Relaxed structures from a DFT study of Ar on Cu's site at the 1/2⟨110⟩ edge dislocation in Cu (Fm-3m)

They can include metastable forms and reference structures, such as a clean host or a free molecule. Learned potentials proposed many of the starting structures, and made any amorphous part.

The defect in the dipole's cell (ArCu743), relaxed in PBEsol with the first 502 atoms held:
744
Lattice="39.2928 0 0 0.0652 24.6673 2.1821 0 0 8.7284" pbc="T T T"
Cu 5.089 1.185 0.643
Cu 7.713 1.241 0.63
Cu 12.999 1.242 0.629
Cu 15.63 1.194 0.639
Cu 10.354 1.254 0.627
Cu 18.799 7.198 0.646
Cu 36.534 0.855 0.705
Cu 39.145 0.963 0.687
Cu 2.47 1.083 0.664
Cu 4.413 7.314 0.707
Cu 16.393 7.328 0.745
Cu 6.801 7.376 0.841
Cu 14.007 7.36 0.882
Cu 9.194 7.347 0.952
Cu 11.606 7.337 0.968
Cu 11.69 3.262 1.247
Cu 1.09 3.043 1.344
Cu 19.637 3.057 1.338
Cu 3.714 3.163 1.313
Cu 6.355 3.248 1.277
Cu 14.358 3.248 1.267
Cu 17.007 3.177 1.303
Cu 9.016 3.266 1.251
Cu 25.071 9.005 1.345
Cu 27.552 8.967 1.328
Cu 30.038 8.955 1.322
Cu 32.524 8.962 1.328
Cu 35.009 8.998 1.342
Cu 32.599 2.797 1.386
Cu 35.184 2.846 1.381
Cu 37.776 2.931 1.367
Cu 22.6 9.085 1.366
Cu 37.483 9.075 1.36
Cu 0.648 9.191 1.385
Cu 20.147 9.207 1.397
Cu 3.089 9.328 1.43
Cu 17.708 9.346 1.448
Cu 37.361 15.303 1.44
Cu 5.526 9.432 1.498
Cu 15.269 9.433 1.52
Cu 0.508 15.44 1.487
Cu 2.964 15.559 1.514
Cu 5.437 15.64 1.531
Cu 15.375 15.643 1.532
Cu 7.921 15.679 1.546
Cu 12.893 15.679 1.548
Cu 10.399 9.442 1.607
Cu 12.832 9.444 1.587
Cu 7.966 9.455 1.571
Cu 10.407 15.689 1.554
Cu 10.356 5.27 1.825
Cu 13.034 5.269 1.841
Cu 4.961 5.233 1.935
Cu 15.742 5.24 1.909
Cu 7.671 5.276 1.856
Cu 21.044 5.02 2.031
Cu 38.989 5.01 2.039
Cu 2.3 5.124 2.001
Cu 18.425 5.138 1.986
Cu 28.745 4.833 2.072
Cu 31.298 4.831 2.073
Cu 23.625 4.925 2.056
Cu 33.853 4.858 2.071
Cu 36.414 4.918 2.061
Cu 33.744 11.046 2.075
Cu 36.209 11.102 2.103
Cu 38.665 11.208 2.132
Cu 1.818 11.341 2.164
Cu 18.982 11.357 2.171
Cu 4.266 11.46 2.203
Cu 6.72 11.522 2.248
Cu 16.533 11.468 2.212
Cu 36.041 17.319 2.158
Cu 38.456 17.451 2.243
Cu 35.344 23.451 2.234
Cu 37.963 23.549 2.213
Cu 1.288 23.669 2.191
Cu 3.9 23.779 2.171
Cu 6.506 23.856 2.16
Cu 9.114 23.892 2.158
Cu 11.727 23.894 2.159
Cu 14.338 23.862 2.16
Cu 9.175 11.532 2.286
Cu 11.625 11.528 2.291
Cu 14.078 11.518 2.26
Cu 1.626 17.575 2.27
Cu 4.123 17.67 2.273
Cu 6.636 17.729 2.274
Cu 14.188 17.732 2.275
Cu 9.154 17.755 2.276
Cu 11.671 17.755 2.277
Cu 3.779 1.138 2.835
Cu 6.399 1.22 2.817
Cu 14.316 1.224 2.814
Cu 16.941 1.15 2.831
Cu 9.031 1.251 2.81
Cu 11.678 1.251 2.809
Cu 24.998 6.94 2.784
Cu 27.512 6.899 2.781
Cu 30.03 6.886 2.78
Cu 32.547 6.896 2.782
Cu 35.064 6.934 2.784
Cu 22.495 7.017 2.787
Cu 37.572 7.008 2.784
Cu 0.765 7.115 2.794
Cu 20.02 7.13 2.805
Cu 3.209 7.248 2.841
Cu 34.956 13.138 2.828
Cu 35.231 0.814 2.894
Cu 37.838 0.906 2.879
Cu 1.16 1.023 2.858
Cu 17.591 7.269 2.869
Cu 37.408 13.226 2.871
Cu 0.561 13.357 2.907
Cu 3.01 13.484 2.937
Cu 17.794 13.494 2.938
Cu 5.608 7.36 2.953
Cu 15.2 7.36 2.996
Cu 5.47 13.57 2.965
Cu 7.936 13.607 2.993
Cu 10.403 13.612 3.007
Cu 12.869 13.604 2.997
Cu 15.334 13.572 2.97
Cu 0.148 19.567 3.039
Cu 2.738 19.674 3.008
Cu 5.306 19.753 2.991
Cu 7.864 19.8 2.985
Cu 10.417 19.815 2.985
Cu 12.971 19.803 2.987
Cu 15.529 19.76 2.993
Cu 12.81 7.347 3.118
Cu 7.995 7.365 3.088
Cu 36.807 19.45 3.092
Cu 10.399 7.336 3.155
Cu 7.683 3.263 3.444
Cu 10.353 3.264 3.428
Cu 13.026 3.259 3.437
Cu 39.077 2.984 3.539
Cu 2.4 3.104 3.512
Cu 18.324 3.12 3.504
Cu 5.032 3.214 3.477
Cu 15.685 3.222 3.467
Cu 23.833 9.04 3.537
Cu 26.311 8.982 3.518
Cu 28.795 8.958 3.506
Cu 31.281 8.956 3.506
Cu 33.767 8.975 3.517
Cu 36.248 9.031 3.533
Cu 33.891 2.817 3.567
Cu 36.479 2.884 3.558
Cu 21.371 9.142 3.562
Cu 38.715 9.129 3.553
Cu 1.87 9.259 3.587
Cu 18.926 9.278 3.602
Cu 4.307 9.389 3.643
Cu 36.143 15.245 3.589
Cu 38.58 15.371 3.648
Cu 14.05 9.445 3.74
Cu 16.489 9.4 3.664
Cu 6.747 9.452 3.719
Cu 1.733 15.503 3.684
Cu 4.199 15.605 3.705
Cu 16.613 15.611 3.704
Cu 6.678 15.664 3.721
Cu 9.164 15.687 3.733
Cu 11.65 15.686 3.735
Cu 14.135 15.665 3.723
Cu 38.032 21.527 3.731
Cu 1.356 21.648 3.703
Cu 3.956 21.751 3.683
Cu 6.545 21.821 3.673
Cu 14.296 21.827 3.674
Cu 9.128 21.856 3.671
Cu 11.711 21.858 3.672
Cu 9.183 9.448 3.778
Cu 11.615 9.441 3.786
Cu 9.018 5.274 4.016
Cu 11.693 5.269 4.009
Cu 17.093 5.196 4.133
Cu 6.315 5.265 4.074
Cu 14.385 5.262 4.051
Cu 24.909 4.889 4.246
Cu 35.132 4.884 4.25
Cu 22.338 4.968 4.228
Cu 37.699 4.961 4.234
Cu 0.993 5.065 4.204
Cu 19.741 5.077 4.194
Cu 3.622 5.183 4.154
Cu 32.511 11.035 4.245
Cu 27.468 4.844 4.253
Cu 30.021 4.828 4.255
Cu 32.575 4.841 4.255
Cu 34.978 11.068 4.271
Cu 37.438 11.149 4.3
Cu 0.595 11.273 4.329
Cu 5.203 23.822 4.347
Cu 15.642 23.831 4.346
Cu 7.809 23.879 4.34
Cu 10.42 23.897 4.341
Cu 13.033 23.882 4.341
Cu 3.041 11.406 4.365
Cu 17.758 11.419 4.373
Cu 5.492 11.499 4.407
Cu 15.305 11.501 4.418
Cu 37.243 17.382 4.391
Cu 0.389 17.517 4.444
Cu 36.653 23.495 4.406
Cu 39.272 23.609 4.384
Cu 2.595 23.727 4.363
Cu 7.948 11.531 4.452
Cu 10.4 11.53 4.475
Cu 12.851 11.526 4.461
Cu 2.872 17.626 4.455
Cu 5.379 17.704 4.455
Cu 7.895 17.745 4.457
Cu 12.93 17.747 4.459
Cu 15.445 17.709 4.456
Cu 10.413 17.758 4.459
Cu 2.47 1.083 5.029
Cu 5.089 1.185 5.007
Cu 7.713 1.241 4.994
Cu 12.999 1.242 4.993
Cu 15.63 1.194 5.003
Cu 10.354 1.254 4.991
Cu 26.254 6.915 4.964
Cu 28.771 6.889 4.962
Cu 31.288 6.888 4.963
Cu 33.806 6.911 4.966
Cu 23.744 6.974 4.967
Cu 36.32 6.966 4.966
Cu 21.253 7.069 4.975
Cu 38.819 7.058 4.969
Cu 1.993 7.179 4.992
Cu 18.799 7.198 5.011
Cu 36.183 13.174 5.033
Cu 36.534 0.855 5.07
Cu 39.145 0.963 5.051
Cu 4.413 7.314 5.071
Cu 16.393 7.328 5.109
Cu 38.631 13.289 5.072
Cu 1.784 13.423 5.105
Cu 4.239 13.533 5.133
Cu 16.565 13.54 5.136
Cu 6.801 7.376 5.206
Cu 14.007 7.36 5.246
Cu 6.703 13.594 5.162
Cu 9.17 13.612 5.185
Cu 11.636 13.61 5.187
Cu 14.101 13.593 5.167
Cu 38.132 19.508 5.243
Cu 1.447 19.623 5.204
Cu 4.023 19.717 5.18
Cu 6.586 19.781 5.169
Cu 9.141 19.811 5.166
Cu 11.694 19.812 5.167
Cu 14.249 19.785 5.171
Cu 9.194 7.347 5.316
Cu 11.606 7.337 5.332
Cu 6.355 3.248 5.641
Cu 14.358 3.248 5.632
Cu 9.016 3.266 5.615
Cu 11.69 3.262 5.612
Cu 35.184 2.846 5.746
Cu 37.776 2.931 5.731
Cu 1.09 3.043 5.708
Cu 19.637 3.057 5.702
Cu 3.714 3.163 5.677
Cu 17.007 3.177 5.668
Cu 25.071 9.005 5.709
Cu 27.552 8.967 5.693
Cu 30.038 8.955 5.686
Cu 32.524 8.962 5.692
Cu 35.009 8.998 5.707
Cu 22.6 9.085 5.73
Cu 37.483 9.075 5.724
Cu 32.599 2.797 5.75
Cu 0.648 9.191 5.75
Cu 20.147 9.207 5.761
Cu 3.089 9.328 5.794
Cu 17.708 9.346 5.812
Cu 37.361 15.303 5.804
Cu 5.526 9.432 5.862
Cu 15.269 9.433 5.884
Cu 7.966 9.455 5.936
Cu 0.508 15.44 5.851
Cu 2.964 15.559 5.878
Cu 5.437 15.64 5.896
Cu 15.375 15.643 5.896
Cu 7.921 15.679 5.91
Cu 10.407 15.689 5.918
Cu 12.893 15.679 5.912
Cu 36.717 21.469 5.93
Cu 39.343 21.589 5.898
Cu 2.658 21.703 5.874
Cu 5.251 21.791 5.859
Cu 7.837 21.843 5.854
Cu 13.003 21.847 5.855
Cu 15.589 21.798 5.86
Cu 10.42 21.861 5.854
Cu 10.399 9.442 5.971
Cu 12.832 9.444 5.951
Cu 7.671 5.276 6.22
Cu 10.356 5.27 6.189
Cu 13.034 5.268 6.205
Cu 18.425 5.138 6.35
Cu 4.961 5.233 6.299
Cu 15.742 5.24 6.273
Cu 28.745 4.833 6.436
Cu 31.298 4.831 6.437
Cu 23.625 4.925 6.421
Cu 33.853 4.858 6.435
Cu 36.414 4.918 6.425
Cu 21.044 5.02 6.395
Cu 38.989 5.01 6.403
Cu 2.3 5.124 6.365
Cu 33.744 11.046 6.439
Cu 36.209 11.102 6.468
Cu 38.665 11.208 6.496
Cu 1.818 11.341 6.528
Cu 18.982 11.357 6.535
Cu 36.041 17.319 6.522
Cu 3.9 23.779 6.536
Cu 6.506 23.856 6.524
Cu 9.114 23.892 6.523
Cu 11.727 23.894 6.523
Cu 14.338 23.862 6.525
Cu 4.266 11.46 6.567
Cu 6.72 11.522 6.612
Cu 9.175 11.532 6.65
Cu 14.078 11.518 6.624
Cu 16.533 11.468 6.577
Cu 38.456 17.451 6.607
Cu 1.626 17.575 6.634
Cu 4.123 17.67 6.637
Cu 6.636 17.729 6.638
Cu 14.188 17.732 6.639
Cu 9.154 17.755 6.641
Cu 11.671 17.755 6.642
Cu 35.344 23.451 6.598
Cu 37.963 23.549 6.577
Cu 1.288 23.669 6.555
Cu 11.625 11.528 6.655
Cu 24.998 6.94 7.148
Cu 27.512 6.899 7.145
Cu 30.03 6.886 7.144
Cu 32.547 6.896 7.146
Cu 35.064 6.934 7.148
Cu 37.572 7.008 7.148
Cu 37.838 0.906 7.243
Cu 1.16 1.023 7.222
Cu 3.779 1.138 7.199
Cu 6.399 1.22 7.181
Cu 14.316 1.224 7.178
Cu 16.941 1.15 7.195
Cu 9.031 1.251 7.173
Cu 11.678 1.251 7.173
Cu 22.495 7.017 7.151
Cu 0.765 7.115 7.157
Cu 20.02 7.13 7.168
Cu 3.209 7.248 7.204
Cu 17.591 7.269 7.233
Cu 34.956 13.138 7.192
Cu 37.408 13.226 7.235
Cu 35.231 0.814 7.258
Cu 5.608 7.36 7.316
Cu 0.561 13.357 7.271
Cu 3.01 13.484 7.302
Cu 17.794 13.494 7.303
Cu 5.47 13.57 7.33
Cu 15.334 13.572 7.334
Cu 7.864 19.8 7.349
Cu 10.417 19.815 7.349
Cu 15.2 7.36 7.36
Cu 7.936 13.607 7.357
Cu 10.403 13.612 7.371
Cu 12.869 13.604 7.362
Cu 0.148 19.567 7.403
Cu 2.738 19.674 7.372
Cu 5.306 19.753 7.355
Cu 12.971 19.803 7.351
Cu 15.529 19.76 7.357
Cu 10.399 7.336 7.519
Cu 12.809 7.347 7.482
Cu 7.995 7.365 7.452
Cu 36.807 19.45 7.456
Cu 5.032 3.214 7.841
Cu 15.685 3.222 7.83
Cu 7.683 3.263 7.808
Cu 10.353 3.264 7.792
Cu 13.026 3.259 7.801
Cu 33.891 2.817 7.931
Cu 36.479 2.884 7.921
Cu 39.077 2.984 7.902
Cu 2.4 3.104 7.875
Cu 18.324 3.12 7.868
Cu 23.833 9.04 7.901
Cu 26.311 8.982 7.882
Cu 28.795 8.958 7.869
Cu 31.281 8.956 7.869
Cu 33.767 8.975 7.881
Cu 36.248 9.031 7.896
Cu 21.371 9.142 7.926
Cu 38.715 9.129 7.917
Cu 1.87 9.259 7.951
Cu 18.926 9.278 7.965
Cu 4.307 9.389 8.007
Cu 16.489 9.4 8.028
Cu 36.143 15.245 7.954
Cu 38.58 15.371 8.013
Cu 1.733 15.503 8.049
Cu 3.956 21.751 8.048
Cu 6.545 21.821 8.037
Cu 14.296 21.827 8.038
Cu 9.128 21.856 8.036
Cu 11.711 21.858 8.036
Cu 9.183 9.448 8.142
Cu 14.05 9.445 8.104
Cu 6.747 9.452 8.083
Cu 4.199 15.605 8.07
Cu 16.613 15.611 8.069
Cu 6.678 15.664 8.086
Cu 9.164 15.687 8.098
Cu 11.65 15.686 8.099
Cu 14.135 15.665 8.088
Cu 38.032 21.527 8.095
Cu 1.356 21.648 8.067
Cu 11.615 9.441 8.15
Cu 6.315 5.265 8.438
Cu 9.018 5.274 8.38
Cu 11.693 5.269 8.373
Cu 14.385 5.262 8.414
Cu 3.622 5.183 8.518
Cu 17.093 5.196 8.497
Cu 27.468 4.844 8.616
Cu 30.021 4.828 8.618
Cu 32.575 4.841 8.619
Cu 24.909 4.889 8.609
Cu 35.132 4.884 8.613
Cu 22.338 4.968 8.592
Cu 37.699 4.961 8.597
Cu 0.993 5.065 8.568
Cu 19.741 5.077 8.558
Cu 32.511 11.035 8.608
Cu 34.978 11.068 8.635
Cu 37.438 11.149 8.663
Cu 0.595 11.273 8.693
Cu 3.041 11.406 8.729
Cu 17.758 11.419 8.737
Cu 39.272 23.609 8.749
Cu 2.595 23.727 8.727
Cu 5.203 23.822 8.711
Cu 15.642 23.831 8.711
Cu 7.809 23.879 8.705
Cu 10.42 23.897 8.706
Cu 13.033 23.882 8.706
Cu 5.492 11.499 8.771
Cu 7.948 11.531 8.816
Cu 10.4 11.53 8.839
Cu 12.851 11.526 8.825
Cu 15.305 11.501 8.782
Cu 37.243 17.382 8.756
Cu 0.389 17.517 8.809
Cu 2.872 17.626 8.82
Cu 5.379 17.704 8.82
Cu 7.895 17.745 8.822
Cu 12.93 17.747 8.823
Cu 15.445 17.709 8.821
Cu 10.413 17.758 8.824
Cu 36.653 23.495 8.771
Cu 26.254 6.915 9.328
Cu 28.771 6.889 9.326
Cu 31.288 6.888 9.327
Cu 33.806 6.911 9.329
Cu 23.744 6.974 9.331
Cu 36.32 6.966 9.33
Cu 21.253 7.069 9.338
Cu 38.819 7.058 9.332
Cu 1.993 7.179 9.356
Cu 36.183 13.174 9.398
Cu 38.631 13.289 9.437
Cu 1.784 13.423 9.47
Cu 4.239 13.533 9.498
Cu 16.565 13.54 9.501
Cu 6.703 13.594 9.527
Cu 9.17 13.612 9.549
Cu 14.101 13.593 9.532
Cu 4.023 19.717 9.545
Cu 6.586 19.781 9.534
Cu 9.141 19.811 9.531
Cu 11.694 19.812 9.532
Cu 14.249 19.785 9.536
Cu 11.636 13.61 9.552
Cu 38.132 19.508 9.608
Cu 1.447 19.623 9.568
Cu 2.658 21.703 10.239
Cu 5.251 21.791 10.224
Cu 7.837 21.843 10.218
Cu 13.003 21.847 10.22
Cu 15.589 21.798 10.224
Cu 10.42 21.861 10.219
Cu 36.717 21.469 10.295
Cu 39.343 21.589 10.263
Cu 26.097 0.78 0.696
Cu 28.707 0.752 0.701
Cu 31.321 0.753 0.711
Cu 33.931 0.786 0.716
Cu 23.485 0.873 0.685
Cu 20.868 0.983 0.675
Cu 18.247 1.101 0.66
Cu 27.432 2.799 1.376
Cu 30.015 2.785 1.38
Cu 22.251 2.945 1.357
Cu 24.849 2.853 1.369
Cu 25.174 15.185 1.376
Cu 34.926 15.204 1.373
Cu 22.73 15.295 1.434
Cu 20.299 15.451 1.481
Cu 17.846 15.566 1.509
Cu 28.85 17.307 1.934
Cu 31.266 17.283 1.943
Cu 26.472 17.163 2.01
Cu 33.657 17.262 2.039
Cu 26.19 4.863 2.067
Cu 26.345 11.045 2.079
Cu 28.813 11.026 2.056
Cu 31.279 11.027 2.055
Cu 23.88 11.105 2.109
Cu 21.427 11.219 2.137
Cu 24.046 17.293 2.149
Cu 21.636 17.462 2.231
Cu 27.434 23.388 2.225
Cu 30.09 23.389 2.233
Cu 32.733 23.408 2.249
Cu 24.793 23.461 2.203
Cu 22.164 23.573 2.191
Cu 19.545 23.692 2.186
Cu 16.94 23.794 2.171
Cu 19.178 17.583 2.258
Cu 16.692 17.673 2.268
Cu 25.142 13.129 2.835
Cu 27.6 13.098 2.79
Cu 30.053 13.102 2.768
Cu 32.503 13.107 2.787
Cu 24.797 0.821 2.871
Cu 27.398 0.763 2.878
Cu 30.031 0.77 2.899
Cu 32.633 0.771 2.9
Cu 22.167 0.938 2.871
Cu 19.555 1.045 2.852
Cu 22.687 13.229 2.873
Cu 20.243 13.37 2.907
Cu 23.12 19.457 3.016
Cu 20.595 19.584 3.01
Cu 18.064 19.685 2.998
Cu 31.51 19.363 3.221
Cu 34.149 19.374 3.164
Ar 26.034 19.483 3.155
Cu 28.931 19.366 3.256
Cu 23.554 2.895 3.546
Cu 20.944 3.004 3.532
Cu 26.41 15.162 3.525
Cu 28.847 15.178 3.462
Cu 31.275 15.184 3.468
Cu 33.707 15.184 3.52
Cu 26.141 2.823 3.556
Cu 28.721 2.789 3.561
Cu 31.311 2.795 3.567
Cu 23.954 15.229 3.589
Cu 21.523 15.386 3.645
Cu 19.077 15.513 3.68
Cu 22.041 21.562 3.711
Cu 19.454 21.672 3.697
Cu 16.875 21.765 3.684
Cu 30.154 21.398 3.811
Cu 32.783 21.388 3.801
Cu 35.41 21.427 3.769
Cu 24.582 21.524 3.773
Cu 27.588 21.467 3.856
Cu 30.073 17.285 4.109
Cu 27.578 11.033 4.249
Cu 30.044 11.028 4.235
Cu 27.683 17.236 4.176
Cu 32.467 17.265 4.166
Cu 25.112 11.068 4.277
Cu 22.652 11.158 4.306
Cu 20.204 11.288 4.335
Cu 25.245 17.176 4.308
Cu 34.849 17.276 4.283
Cu 22.871 17.407 4.386
Cu 20.42 17.528 4.431
Cu 17.94 17.633 4.446
Cu 26.115 23.401 4.389
Cu 28.819 23.445 4.435
Cu 31.428 23.408 4.432
Cu 34.045 23.427 4.427
Cu 20.846 23.639 4.375
Cu 23.441 23.556 4.398
Cu 18.241 23.747 4.362
Cu 23.489 0.866 5.047
Cu 20.865 0.985 5.044
Cu 18.246 1.101 5.024
Cu 26.371 13.11 4.995
Cu 28.824 13.107 4.958
Cu 31.277 13.103 4.956
Cu 33.73 13.115 4.989
Cu 23.914 13.175 5.038
Cu 28.704 0.748 5.064
Cu 26.097 0.785 5.052
Cu 31.331 0.761 5.083
Cu 33.934 0.788 5.082
Cu 21.466 13.301 5.072
Cu 19.02 13.436 5.105
Cu 21.921 19.53 5.199
Cu 19.351 19.637 5.188
Cu 16.798 19.726 5.176
Cu 35.482 19.403 5.308
Cu 24.522 19.389 5.376
Cu 30.168 19.367 5.422
Cu 32.803 19.362 5.387
Cu 27.573 19.362 5.531
Cu 30.058 15.185 5.642
Cu 27.431 2.796 5.742
Cu 30.013 2.782 5.745
Cu 22.253 2.942 5.721
Cu 24.848 2.85 5.734
Cu 27.622 15.178 5.681
Cu 32.49 15.179 5.671
Cu 34.926 15.204 5.737
Cu 25.182 15.179 5.76
Cu 22.741 15.31 5.802
Cu 20.302 15.453 5.845
Cu 17.846 15.566 5.873
Cu 26.066 21.369 5.93
Cu 23.361 21.497 5.915
Cu 20.753 21.616 5.886
Cu 18.165 21.72 5.872
Cu 28.828 21.4 6.008
Cu 31.464 21.388 5.996
Cu 34.096 21.395 5.969
Cu 28.868 17.284 6.306
Cu 31.272 17.28 6.309
Cu 26.189 4.861 6.431
Cu 26.344 11.047 6.445
Cu 28.811 11.029 6.42
Cu 31.278 11.026 6.419
Cu 26.458 17.284 6.377
Cu 33.658 17.26 6.404
Cu 23.881 11.107 6.473
Cu 21.427 11.22 6.501
Cu 24.068 17.305 6.54
Cu 16.939 23.794 6.536
Cu 21.644 17.464 6.594
Cu 19.181 17.582 6.62
Cu 16.691 17.673 6.633
Cu 27.44 23.391 6.569
Cu 30.113 23.409 6.619
Cu 32.738 23.411 6.616
Cu 24.797 23.452 6.555
Cu 22.155 23.577 6.568
Cu 19.544 23.693 6.552
Cu 30.052 13.101 7.133
Cu 24.793 0.82 7.238
Cu 27.401 0.757 7.248
Cu 22.182 0.921 7.226
Cu 19.558 1.043 7.217
Cu 25.141 13.132 7.204
Cu 27.598 13.105 7.156
Cu 32.503 13.106 7.151
Cu 22.688 13.232 7.238
Cu 30.011 0.744 7.251
Cu 32.63 0.767 7.265
Cu 20.244 13.371 7.271
Cu 23.175 19.457 7.397
Cu 20.627 19.583 7.371
Cu 18.072 19.684 7.361
Cu 26.011 19.382 7.535
Cu 34.14 19.373 7.531
Cu 28.877 19.364 7.61
Cu 31.472 19.365 7.593
Cu 28.845 15.182 7.83
Cu 31.275 15.182 7.832
Cu 26.141 2.82 7.921
Cu 28.723 2.786 7.925
Cu 31.305 2.786 7.929
Cu 23.552 2.894 7.91
Cu 20.947 2.998 7.894
Cu 26.402 15.186 7.888
Cu 33.707 15.184 7.884
Cu 23.959 15.245 7.962
Cu 21.523 15.384 8.007
Cu 19.076 15.512 8.042
Cu 16.875 21.764 8.047
Cu 24.694 21.424 8.063
Cu 27.435 21.365 8.104
Cu 35.411 21.426 8.132
Cu 22.056 21.557 8.077
Cu 19.458 21.669 8.061
Cu 30.134 21.393 8.185
Cu 32.779 21.385 8.166
Cu 27.658 17.262 8.498
Cu 30.069 17.285 8.476
Cu 32.466 17.267 8.53
Cu 27.578 11.033 8.612
Cu 30.046 11.024 8.598
Cu 25.112 11.068 8.642
Cu 34.849 17.276 8.647
Cu 22.652 11.157 8.669
Cu 20.202 11.286 8.698
Cu 25.271 17.279 8.652
Cu 22.859 17.392 8.749
Cu 26.116 23.438 8.72
Cu 23.482 23.509 8.74
Cu 20.853 23.634 8.741
Cu 18.243 23.745 8.725
Cu 20.414 17.525 8.793
Cu 17.939 17.632 8.809
Cu 28.758 23.385 8.772
Cu 31.422 23.402 8.798
Cu 34.044 23.425 8.792
Cu 28.83 13.098 9.319
Cu 31.278 13.104 9.32
Cu 26.37 13.112 9.357
Cu 33.73 13.115 9.352
Cu 23.912 13.173 9.401
Cu 21.462 13.294 9.434
Cu 19.019 13.436 9.469
Cu 24.44 19.397 9.508
Cu 19.344 19.636 9.546
Cu 16.797 19.725 9.54
Cu 27.519 19.361 9.64
Cu 21.895 19.524 9.564
Cu 32.8 19.363 9.744
Cu 35.482 19.402 9.671
Cu 30.147 19.369 9.79
Cu 27.639 15.156 10.027
Cu 30.062 15.192 10.006
Cu 32.491 15.18 10.036
Cu 26.048 21.459 10.159
Cu 20.753 21.615 10.249
Cu 18.163 21.72 10.235
Cu 28.763 21.37 10.345
Cu 34.097 21.395 10.331
Cu 23.381 21.487 10.262
Cu 31.457 21.383 10.354
